Relaxed structures: P-3m1 MgI2(01-11) on Pnma BaH2(100)

2 cells of MgI2(01-11) on 2 of BaH2(100), with [2-1-10] along [010]; the film is strained by +0.9% and −0.7% in the plane and +0.2% along its normal. The learned potential PET-MAD placed the film on the substrate, for up to three pairs of terminations. DFT then relaxed up to 6 Å on each side of the interface, with the rest of the substrate held and the rest of the film rigid, and the same atoms of each slab alone.

The interface (24 Ba, 48 H, 24 I and 12 Mg atoms), relaxed in r2SCAN+rVV10:
108
Lattice="4.1273 0 0 0 15.6536 0 0 0 51.2" pbc="T T F"
H 3.101 5.334 6.662
H 3.101 13.16 6.662
H 3.101 0.617 7.001
H 3.101 8.444 7.001
Ba 1.039 6.835 7.595
Ba 1.039 14.662 7.595
Ba 3.099 3.038 7.934
Ba 3.099 10.865 7.934
H 1.033 4.38 8.58
H 1.033 12.206 8.58
H 1.034 1.414 9.238
H 1.034 9.241 9.238
H 3.096 6.381 9.715
H 3.096 14.208 9.715
H 3.097 3.36 10.517
H 3.097 11.187 10.517
Ba 3.097 0.873 11.232
Ba 1.035 4.818 11.15
Ba 3.097 8.7 11.232
Ba 1.035 12.645 11.15
H 1.032 7.278 11.911
H 1.032 15.105 11.911
H 1.032 2.487 12.695
H 1.032 10.314 12.695
H 3.095 5.339 13.092
H 3.095 13.166 13.092
H 3.095 0.549 13.876
H 3.095 8.376 13.876
Ba 1.032 6.934 14.512
Ba 1.032 14.761 14.512
Ba 3.095 3.02 14.648
Ba 3.095 10.847 14.648
H 1.032 4.462 15.285
H 1.032 12.289 15.285
H 1.032 1.426 16.068
H 1.032 9.253 16.068
H 3.095 6.401 16.465
H 3.095 14.228 16.465
H 3.095 3.365 17.249
H 3.095 11.191 17.249
Ba 1.032 4.806 17.886
Ba 1.032 12.633 17.886
Ba 3.095 0.893 18.021
Ba 3.095 8.72 18.021
H 1.032 7.278 18.658
H 1.032 15.105 18.658
H 1.032 2.487 19.441
H 1.032 10.314 19.441
H 3.095 5.339 19.838
H 3.095 13.166 19.838
H 3.095 0.549 20.622
H 3.095 8.376 20.622
Ba 1.046 6.943 21.281
Ba 1.018 14.77 21.281
Ba 3.059 3.028 21.371
Ba 3.134 10.855 21.371
H 0.998 4.461 21.989
H 1.068 12.287 21.989
H 0.964 1.475 22.813
H 1.103 9.301 22.813
H 3.112 6.352 23.181
H 3.081 14.179 23.18
H 2.95 3.364 23.968
H 3.247 11.191 23.968
Ba 0.883 4.776 24.578
Ba 1.187 12.603 24.578
Ba 2.982 0.88 24.769
Ba 3.214 8.706 24.769
H 1.127 7.257 25.073
H 0.942 15.084 25.073
H 0.665 2.44 26.04
H 1.411 10.27 26.041
I 2.674 4.813 27.591
I 3.53 12.64 27.593
Mg 0.546 2.759 27.862
Mg 1.532 10.587 27.863
I 2.489 0.702 28.314
I 3.716 8.529 28.315
I 0.301 3.16 30.833
I 1.779 10.986 30.833
Mg 2.295 1.156 31.247
Mg 3.912 8.982 31.247
I 1.929 6.93 31.5
I 0.151 14.757 31.5
I 2.073 1.5 34.127
I 0.009 9.327 34.127
Mg 2.072 7.297 34.408
Mg 0.009 15.124 34.408
I 0.007 5.268 34.687
I 2.071 13.094 34.687
I 2.073 7.642 37.322
I 0.009 15.469 37.322
Mg 0.009 5.612 37.603
Mg 2.072 13.439 37.603
I 2.071 3.582 37.882
I 0.007 11.409 37.882
I 0.01 5.943 40.522
I 2.074 13.77 40.522
Mg 2.072 3.922 40.796
Mg 0.009 11.748 40.796
I 0.009 1.842 40.934
I 2.072 9.669 40.934
I 2.071 4.18 43.697
I 0.007 12.007 43.697
Mg 0.009 2.031 43.757
Mg 2.073 9.858 43.757
I 2.076 0.324 44.553
I 0.013 8.151 44.553

The strained slab of P-3m1 MgI2(01-11) alone (24 I and 12 Mg atoms), relaxed in r2SCAN+rVV10:
36
Lattice="4.1273 0 0 0 15.6536 0 0 0 30.24" pbc="T T F"
I 2.079 4.762 6.567
I 4.125 12.588 6.57
I 2.076 0.908 7.434
Mg 0.013 3.056 7.368
I 0.015 8.735 7.435
Mg 2.06 10.882 7.372
I 0.017 3.239 10.191
I 2.073 11.065 10.194
Mg 2.074 1.162 10.33
Mg 0.01 8.989 10.332
I 2.076 6.967 10.61
I 0.012 14.793 10.61
I 2.077 1.492 13.247
I 0.013 9.319 13.247
Mg 2.077 7.289 13.528
Mg 0.013 15.116 13.528
I 0.011 5.26 13.807
I 2.075 13.086 13.807
I 2.077 7.634 16.442
I 0.013 15.461 16.442
Mg 0.013 5.604 16.723
Mg 2.077 13.431 16.723
I 2.075 3.574 17.002
I 0.011 11.401 17.002
I 0.015 5.935 19.641
I 2.078 13.761 19.641
Mg 2.077 3.914 19.916
Mg 0.013 11.74 19.916
I 0.013 1.834 20.053
I 2.077 9.661 20.053
I 2.076 4.172 22.817
I 0.012 11.999 22.817
Mg 0.014 2.023 22.877
Mg 2.078 9.85 22.877
I 2.081 0.316 23.673
I 0.017 8.143 23.673
